Relaxed crystal structures

TaBe2 (P6/mmm), relaxed in r2SCAN:
{"group": "P6/mmm", "cell": {"a": 3.623, "c": 2.997}, "sites": [["Ta", "1a", 0, 0, 0], ["Be", "2d", "1/3", "2/3", 0.5]]}

TaH2 (P63mc), relaxed in r2SCAN:
{"group": "P6_3mc", "cell": {"a": 3.219, "c": 5.141}, "sites": [["Ta", "2b", "1/3", "2/3", 0.25], ["H", "2b", "1/3", "2/3", 0.6146], ["H", "2a", 0, 0, 0.3303]]}

TaBeAlSi (I-4m2), relaxed in r2SCAN:
{"group": "I-4m2", "cell": {"a": 3.62, "c": 8.176}, "sites": [["Ta", "2a", 0, 0, 0], ["Be", "2b", 0, 0, 0.5], ["Al", "2c", 0, 0.5, 0.25], ["Si", "2d", 0, 0.5, 0.75]]}

TaBeB (Imma), relaxed in r2SCAN:
{"group": "Imma", "cell": {"a": 3.149, "b": 3.341, "c": 11.336}, "sites": [["Ta", "4e", 0, 0.25, 0.1322], ["Be", "4e", 0, 0.25, 0.5444], ["B", "4e", 0, 0.25, 0.7103]]}
